Relaxed structures: amorphous Si53Ti20Ba15La12 oxide

A learned potential made each cell by melting and quenching, and DFT then relaxed it at 0 K.

A cell of the glass, with its volume free (Ba5La4O63Si19Ti7), relaxed in r2SCAN+rVV10:
98
Lattice="11.2915 0 0 0 11.2915 0 0 0 11.2915" pbc="T T T"
Si 7.045 7.578 0.046
Si 4.272 10.915 0.01
O 8.538 6.908 0.12
O 9.254 1.646 0.516
O 9.127 4.415 0.545
O 3.493 3.582 1.11
O 8.036 10.639 1.123
O 0.152 3.054 1.156
Si 9.858 3.092 1.157
Ba 6.329 3.74 1.244
O 6.685 7.872 1.633
O 3.948 7.471 1.721
O 4.205 10.896 1.685
Ti 8.428 0.879 2.199
Si 5.379 7.281 2.438
O 6.795 1.531 2.57
O 2.617 1.566 2.551
O 9.209 2.767 2.585
Si 3.282 3.092 2.624
O 1.739 10.303 2.59
Si 2.995 11.274 2.708
O 5.569 5.719 2.84
O 9.626 0.097 3.216
Ba 9.057 8.941 3.282
O 4.677 3.152 3.439
O 2.067 3.818 3.452
La 2.634 8.283 3.468
Ba 0.068 1.909 3.811
O 1.548 6.38 3.758
O 5.253 8.218 3.781
O 7.363 4.246 4.032
O 6.789 10.35 3.966
O 3.524 11.084 4.302
Ti 5.582 4.69 4.503
Si 2.068 5.073 4.501
La 5.855 1.11 4.638
O 10.048 4.091 4.832
Si 6.298 9.067 4.788
O 8.404 2.04 5.054
Si 8.447 3.684 5.078
O 3.585 5.068 5.107
O 7.546 8.208 5.286
O 11.049 8.949 5.367
O 5.806 6.05 5.612
O 0.903 0.108 5.653
O 1.04 4.728 5.742
O 3.369 7.564 5.689
Ti 2.682 0.063 6.035
O 3.131 1.91 5.979
O 5.761 3.323 5.997
O 10.287 6.495 6.049
O 5.247 9.521 5.996
O 9.581 11.072 5.976
Si 10.721 4.923 6.075
Si 11.011 10.38 6.164
Si 8.522 0.98 6.363
O 7.032 0.498 6.552
O 8.332 4.366 6.561
Ti 4.234 6.044 6.718
Si 4.031 8.679 6.666
O 2.811 9.7 6.926
Ti 10.984 7.877 7.036
O 9.317 1.871 7.431
Si 3.091 2.133 7.617
Si 5.746 3.541 7.626
O 10.745 4.393 7.623
Ba 7.404 6.955 7.629
O 0.059 9.8 7.642
O 2.887 5.344 7.682
O 4.579 7.684 7.826
O 2.833 0.56 7.935
O 5.455 5.113 7.924
O 4.461 2.699 8.221
O 0.822 6.88 8.182
O 1.807 2.877 8.263
Ti 8.816 3.479 8.277
Ti 1.336 4.716 8.293
O 7.037 3.032 8.464
O 9.919 7.837 8.575
O 8.543 5.139 9.335
Si 11.19 7.34 9.548
La 1.646 10.425 9.556
O 9.709 2.678 9.713
O 8.443 0.1 9.95
O 1.676 4.829 9.993
O 11.21 0.593 10.253
Si 9.692 1.141 10.261
O 0.793 8.387 10.327
O 10.738 6.084 10.45
Ba 3.544 6.93 10.382
O 7.228 8.995 10.518
O 3.673 9.583 10.606
Si 9.209 5.603 10.713
O 6.017 6.555 10.71
O 3.201 0.778 10.836
La 1.834 2.679 10.94
Si 7.375 10.579 10.939
O 5.856 11.214 10.921

A cell of the glass, with its volume free (Ba6La4O64Si19Ti7), relaxed in r2SCAN+rVV10:
100
Lattice="11.2874 0 0 0 11.2874 0 0 0 11.2874" pbc="T T T"
O 5.875 0.61 0.117
Si 4.339 1.198 0.123
Si 0.915 7.845 0.277
O 2.516 8.33 0.313
O 11.264 9.165 0.296
La 11.174 2.024 0.441
O 3.279 11.269 0.396
O 7.863 10.185 0.567
La 4.429 5.025 0.664
O 8.923 7.154 0.993
O 4.303 2.391 1.223
O 0.752 6.986 1.621
O 10.618 0.117 1.791
Ba 6.98 2.562 1.791
Ti 3.142 10.144 1.819
O 9.524 2.646 2.078
O 11.263 4.549 2.127
La 9.466 9.337 2.111
O 2.553 4.963 2.222
O 6.636 6.794 2.239
Si 8.288 6.559 2.338
O 4.48 8.989 2.277
Si 1.144 5.676 2.492
O 1.194 1.594 2.642
O 1.49 10.129 2.595
O 8.613 4.972 2.702
Si 9.915 3.993 2.834
Si 0.515 0.144 2.878
O 3.69 0.261 2.916
O 5.291 4.174 3.078
Ti 5.546 7.882 3.239
La 3.101 2.802 3.295
O 8.828 7.463 3.544
O 8.449 10.447 3.93
O 6.037 -0.001 3.967
O 0.979 6.076 4.026
O 4.576 6.599 3.993
Si 4.468 0.201 4.338
O 10.213 3.632 4.428
Si 5.176 5.103 4.399
O 11.154 11.166 4.368
O 6.454 8.736 4.601
Si 7.079 10.257 4.728
O 4.254 1.624 5.027
O 11.03 8.509 5.016
O 2.423 8.059 5.14
O 3.856 4.445 5.181
O 3.946 10.222 5.184
O 1.424 3.716 5.404
O 6.367 5.317 5.432
Ba 9.139 1.303 5.468
Ti 0.886 7.11 5.563
Si 11.18 10.023 5.603
Si 11.139 4.117 5.702
Si 2.767 9.409 5.937
O 10.813 5.632 6.031
Ba 8.508 6.824 5.986
O 1.409 10.272 6.154
O 7.203 10.848 6.239
Si 2.667 4.377 6.287
O 9.975 10.408 6.586
O 2.256 5.851 6.807
O 10.735 3.115 6.966
Ba 4.951 6.699 7.444
O 0.544 7.64 7.411
O 3.355 8.925 7.368
Ba 5.366 1.429 7.502
O 3.131 3.45 7.493
O 7.622 8.589 7.618
Ti 8.329 10.167 7.862
O 8.577 1.099 7.987
O 3.496 0.11 8.074
Si 11.19 3.386 8.559
O 0.276 4.945 8.628
Ti 1.227 6.533 8.596
Si 3.105 9.997 8.632
O 6.972 5.732 8.823
O 7.191 3.068 8.968
O 9.598 9.56 9.134
Si 8.487 2.094 9.224
O 1.132 2.576 9.207
O 1.586 9.779 9.18
O 2.978 6.942 9.312
O 7.044 10.627 9.322
Ti 2.997 3.267 9.408
O 4.814 4.326 9.366
O 9.852 3.002 9.472
Si 6.443 4.425 9.599
O 4.131 9.302 9.741
Ti 11.182 10.03 9.867
O 3.994 1.839 9.973
O 0.527 7.081 10.217
O 11.007 0.406 10.266
Ba 7.494 7.834 10.285
Si 3.65 7.917 10.44
O 8.237 1.326 10.675
O 2.536 4.213 10.782
Si 7.272 11.234 10.801
O 4.899 7.163 11.085
O 6.635 4.379 11.223

A cell of the glass, with its volume free (Ba5La4O63Si19Ti7), relaxed in r2SCAN+rVV10:
98
Lattice="11.194 0 0 0 11.194 0 0 0 11.194" pbc="T T T"
O 9.13 8.193 0.291
O 4.249 6.074 0.432
O 9.135 2.384 0.472
Si 10.595 7.514 0.505
O 3.437 3.491 0.589
Ti 7.693 9.237 0.591
O 10.355 5.956 0.745
Si 0.536 0.751 1.053
La 4.403 1.334 1.138
O 6.491 1.913 1.154
O 2.876 8.083 1.36
O 1.78 10.893 1.389
O 6.613 7.994 1.455
Si 7.915 2.506 1.611
O 10.42 11.174 1.6
Si 3.656 6.729 1.816
O 0.116 8.241 1.787
O 0.762 2.16 1.883
O 7.852 4.058 2.055
Ti 1.64 9.184 2.088
O 8.08 10.139 2.168
O 4.757 10.6 2.365
Si 9.167 0.056 2.631
O 2.692 5.655 2.571
O 8.541 1.538 2.77
O 5.275 4.143 2.813
O 4.734 7.104 2.96
Si 6.298 7.571 2.983
O 3.033 2.29 3.155
Ba 10.008 5.382 3.24
Ti 3.63 4.098 3.306
Si 1.384 2.373 3.408
O 7.29 6.368 3.379
Si 5.218 10.254 3.84
O 1.093 3.873 3.926
O 1.763 9.09 3.881
Ti 6.92 4.472 3.985
O 6.261 8.922 3.975
O 9.647 10.842 4.118
O 0.807 1.131 4.224
O 6.109 0.238 4.554
O 8.469 3.946 4.56
O 4.013 10.018 4.881
O 3.752 4.64 5.035
O 5.872 2.902 5.119
La 1.854 6.111 5.234
Si 2.571 9.451 5.305
Ti 11.189 11.069 5.331
O 10.778 6.663 5.482
O 6.519 5.386 5.599
Si 6.185 1.436 5.738
La 8.006 10.055 5.684
O 10.326 9.321 5.967
O 2.738 8.071 6.095
O 1.67 10.562 6.055
O 8.401 7.648 6.192
O 7.67 1.14 6.277
Si 10.03 7.768 6.39
Ti 5.04 4.375 6.516
O 10.597 0.865 6.606
O 5.103 0.954 6.879
Ba 9.115 3.238 6.911
Ti 6.847 6.656 7.018
O 1.894 5.491 7.372
O 5.018 5.96 7.409
O 6.16 8.437 7.483
O 6.345 3.46 7.647
O 3.738 3.555 7.585
O 10.439 7.685 7.982
Si 2.396 4.208 8.21
O 7.703 5.938 8.284
O 7.914 10.188 8.262
Si 4.685 0.633 8.411
La 0.997 0.65 8.471
O 1.316 3.085 8.551
Ba 3.411 7.711 8.57
O 1.391 9.322 8.58
O 3.158 0.488 8.728
Si 6.549 9.35 8.754
O 5.356 10.424 8.935
Si 0.005 8.697 9.004
O 9.219 1.237 9.145
Si 6.04 3.161 9.183
O 10.265 10.033 9.343
Si 8.876 10.863 9.421
O 5.259 1.768 9.471
O 9.863 3.761 9.488
O 2.841 4.988 9.68
O 7.454 3.072 9.928
Si 8.986 2.592 10.072
O 5.362 4.368 10.06
O 6.766 8.549 10.125
O 0.268 7.823 10.368
O 0.544 1.179 10.724
Si 3.964 4.659 10.832
O 8.06 10.789 10.787
Ba 7.674 5.817 10.891
Ba 0.658 3.93 11.015

A cell of the glass, with its volume free (Ba5La4O63Si18Ti8), relaxed in r2SCAN+rVV10:
98
Lattice="11.1941 0 0 0 11.1941 0 0 0 11.1941" pbc="T T T"
O 0.74 1.416 0.13
O 5.559 2.973 0.088
Ba 10.491 3.508 0.101
O 5.453 5.554 0.091
Si 0.383 11.067 0.156
O 1.891 10.421 0.427
O 7.43 7.803 0.63
Si 2.465 8.899 0.625
Si 8.352 6.386 0.749
O 9.909 6.777 0.839
O 4.001 8.75 0.832
Ti 3.903 4.276 0.95
Ti 6.598 4.304 0.917
O 7.989 2.748 1.214
O 10.605 10.474 1.31
O 2.811 5.731 1.417
O 3.281 2.751 1.535
O 1.5 8.059 1.68
La 5.396 7.227 1.936
O 7.67 5.779 2.08
O 5.326 4.446 2.268
Si 2.161 6.76 2.47
O 9.818 1.441 2.638
Si 8.248 1.996 2.661
Si 10.271 11.078 2.789
O 7.24 0.708 2.856
O 5.725 9.406 3.149
O 0.976 6.102 3.384
O 3.394 7.248 3.385
Ba 9.879 7.638 3.354
O 9.13 10.165 3.446
O 3.083 10.14 3.598
O 0.482 10.921 3.593
Ba 5.194 2.368 3.851
O 7.971 2.973 3.875
Ti 7.234 10.441 4.114
O 5.774 6.689 4.201
Si 4.59 9.881 4.231
O 1.849 3.543 4.401
Si 1.823 10.716 4.457
O 7.592 8.551 4.676
O 5.436 11.15 4.78
O 2.414 0.949 4.899
Ti 1.593 5.293 4.996
Ti 4.219 7.02 5.185
O 3.526 5.235 5.317
O 8.842 6.135 5.404
Si 2.247 2.431 5.51
Ti 7.094 7.066 5.484
O 4.347 8.834 5.451
O 2.057 7.163 5.677
O 1.411 9.745 5.712
O 7.83 11.171 5.764
O 6.245 3.936 5.932
O 3.697 2.782 6.146
O 0.26 5.099 6.131
Ba 8.73 3.109 6.172
O 10.694 7.97 6.205
Si 1.127 8.283 6.347
O 0.953 2.36 6.463
Ti 4.71 4.353 6.54
O 5.43 6.528 6.593
Si 9.452 6.968 6.716
O 8.017 7.612 7.138
Si 7.437 0.036 7.349
O 6.111 10.322 7.685
O 10.791 0.748 7.853
O 7.284 1.546 7.904
O 2.233 4.714 7.87
Si 0.697 1.932 7.995
O 10.012 6.157 8.002
O 1.48 8.164 7.96
Ti 0.397 4.934 8.135
O 8.659 10.597 8.309
O 4.77 4.441 8.412
O 11.023 3.239 8.567
O 3.853 9.184 8.596
O 2.02 1.573 8.776
Si 3.345 4.942 9.033
Ba 6.547 6.364 8.986
Si 2.794 8.041 8.958
Si 5.231 9.97 9.003
Si 9.859 0.199 9.067
O 3.506 6.595 9.098
O 0.538 5.566 9.787
O 8.67 8.261 9.762
O 6.1 8.849 9.843
O 4.949 0.1 9.877
O 9.377 1.392 10.026
La 10.773 7.662 10.006
O 10.893 10.413 9.971
La 7.067 1.332 10.401
O 3.077 4.088 10.37
O 2 8.268 10.358
Si 7.55 8.997 10.647
La 3.149 1.508 10.708
O 8.086 5.19 10.856
O 7.702 10.465 11.19

A cell of the glass, with its volume free (Ba6La4O64Si19Ti7), relaxed in r2SCAN+rVV10:
100
Lattice="11.451 0 0 0 11.451 0 0 0 11.451" pbc="T T T"
La 2.128 4.859 0.037
O 10.715 11.424 0.024
O 4.841 7.878 0.087
Si 3.477 8.777 0.155
O 0 3.695 0.375
O 0.176 6.74 0.44
Si 10.243 10.019 0.718
O 3.784 10.248 0.672
Ba 1.94 0.516 0.904
O 4.438 4.514 1.096
O 2.419 7.972 1.145
Si 5.067 3.015 1.222
O 0.266 9.432 1.156
Ba 6.397 10.092 1.248
Si 0.815 7.898 1.343
O 6.716 3.122 1.44
O 9.347 10.541 2.015
O 8.984 1.798 2.052
O 4.183 2.165 2.257
O 2.236 5.302 2.261
Si 7.437 2.147 2.536
O 6.579 0.818 2.729
Ba 11.081 4.961 2.678
Si 9.643 0.49 2.782
Ti 4.001 5.469 2.833
O 11.265 0.679 2.929
O 0.391 7.608 2.934
O 4.48 7.227 2.963
O 5.747 4.93 3.444
O 4.86 10.066 3.458
O 2.273 0.069 3.587
O 7.587 3.036 3.905
La 4.556 0.888 4.148
Ti 4.119 8.61 4.057
Si 0.778 11.439 4.093
O 9 0.462 4.245
Si 0.764 8.412 4.307
O 2.336 8.602 4.411
O 0.143 9.939 4.405
Si 6.491 4.097 4.602
O 3.312 5.087 4.582
O 10.342 5.235 5.094
O 5.273 3.129 5.207
O 2.638 2.439 5.438
O 8.355 9.521 5.396
O 0.494 0.811 5.474
O 0.08 7.632 5.546
Si 8.283 11.108 5.495
O 6.809 0.422 5.663
O 7.345 4.822 5.724
O 4.797 8.537 5.793
Ti 3.746 4.025 5.866
Ba 9.142 2.858 6.22
Si 10.738 6.304 6.206
Si 1.475 1.777 6.341
Ba 7.165 7.289 6.437
O 9.155 0.171 6.752
O 4.762 1.03 6.986
O 0.413 2.882 6.963
O 4.732 5.265 6.963
O 9.627 7.007 7.137
La 10.373 9.598 7.088
Si 6.409 0.863 7.23
O 0.334 5.59 7.25
O 2.691 7.903 7.325
Si 4.112 8.683 7.256
O 2.17 0.883 7.499
O 2.518 4.175 7.475
O 3.712 10.205 7.63
O 7.122 2.164 7.789
Si 0.943 4.215 7.791
Si 3.629 0.32 7.922
O 6.542 10.941 8.096
O 5.196 8.012 8.251
O 8.546 9.151 8.488
Ti 3.971 5.106 8.57
O 10.99 11.179 8.709
O 0.161 8.186 8.821
Ti 1.862 7.724 8.938
O 4.404 3.329 9.019
Si 7.5 10.176 9.183
O 0.529 4.052 9.344
O 2.413 6.023 9.382
O 3.876 0.727 9.469
O 10.005 2.374 9.835
O 5.051 5.753 9.827
O 7.399 6.725 9.787
Ti 9.994 0.522 9.851
Ba 7.106 3.887 9.853
La 9.688 7.224 9.867
Ti 5.835 7.537 9.956
O 8.264 11.365 10.014
Si 3.949 2.229 10.112
O 2.722 8.777 10.142
O 9.585 4.878 10.237
O 6.532 9.357 10.189
Si 10.712 3.736 10.39
O 2.607 2.597 10.892
O 5.169 2.238 11.206
O 9.369 8.936 11.425

A cell of the glass, with its volume free (Ba5La6O66Si19Ti7), relaxed in r2SCAN+rVV10:
103
Lattice="11.3674 0 0 0 11.3674 0 0 0 11.3674" pbc="T T T"
O 2.342 3.197 0.134
O 1.256 10.201 0.222
O 3.019 0.664 0.288
Si 3.612 2.183 0.283
Ba 3.815 8.146 0.386
O 10.373 9.041 0.427
Si 8.778 2.027 0.53
O 1.335 6.449 0.518
O 6.285 9.314 0.52
Ti 6.855 10.979 0.538
Ti 0.425 3.042 0.648
O 8.627 0.393 0.722
La 7.991 7.723 0.702
O 6.887 5.675 1.053
O 10.126 2.506 1.23
O 7.438 2.666 1.246
Si 0.158 9.765 1.327
O 4.467 2.486 1.565
O 6.137 0.457 2.021
O 3.386 9.978 2.23
O 10.917 10.982 2.182
O 0.77 3.792 2.296
O 9.489 6.696 2.325
O 0.864 8.738 2.355
La 5.123 4.612 2.504
Si 6.928 1.813 2.553
O 8.177 9.781 2.558
La 0.708 6.294 2.716
O 4.695 6.941 2.852
Ti 9.237 11.144 2.908
O 8.285 1.331 3.308
O 2.806 4.862 3.329
La 4.159 0.692 3.533
Ti 2.412 9.294 3.489
O 2.419 2.143 3.597
O 6.004 2.599 3.591
Si 1.825 3.597 3.598
Si 8.852 6.021 3.625
O 7.379 5.234 3.722
O 10.018 4.972 4.095
O 2.195 7.517 4.1
Ti 4.108 7.323 4.491
O 1.923 10.734 4.494
O 4.142 9.111 4.562
O 8.348 7.075 4.773
La 6.917 9.525 4.785
O 9.435 10.837 4.772
O 0.832 4.006 4.881
O 5.936 0.067 4.953
Si 6.931 6.009 5.197
O 5.525 4.953 5.292
Si 10.643 4.097 5.359
O 5.965 7.342 5.406
Ba 7.3 2.199 5.829
O 9.932 2.777 5.864
O 3.365 3.744 6.014
Si 1.81 11.21 6.02
O 2.68 1.18 6.13
O 3.474 6.434 6.117
Si 10.21 10.61 6.183
O 0.243 0.113 6.313
Si 4.284 5.044 6.379
O 10.402 9.006 6.383
O 7.716 5.282 6.477
O 10.505 5.204 6.611
Si 3.151 2.464 7.003
O 7.513 9.103 7.115
O 2.407 10.098 7.055
Ba 1.062 7.487 7.203
Si 9.068 5.499 7.386
O 4.646 2.14 7.528
O 9.379 11.003 7.514
O 4.681 5.132 7.942
O 9.184 6.996 7.92
Ti 9.072 8.934 7.882
O 2.078 2.83 8.143
Ba 5.5 7.819 8.09
Ba 10.899 1.899 8.341
O 7.021 2.247 8.504
O 8.889 4.253 8.47
O 4.503 11.062 8.548
Si 3.075 10.276 8.578
Ti 5.379 1.296 9.045
O 11.192 8.961 9.021
O 3.272 8.801 9.164
O 1.277 5.971 9.282
O 1.982 11.26 9.319
Si 7.813 3.373 9.354
La 3.104 4.489 9.561
O 8.765 8.827 9.842
O 6.788 4.322 10.118
O 4.395 2.35 10.201
Si 10.324 8.478 10.237
O 8.808 2.516 10.342
O 6.364 6.972 10.283
O 6.294 0.431 10.447
Si 0.412 5.954 10.644
O 10.405 6.852 10.563
Si 1.658 0.227 10.875
O 0.521 1.371 10.938
O 11.313 4.386 10.896
Si 6.142 5.539 10.982
O 4.566 5.274 11.297
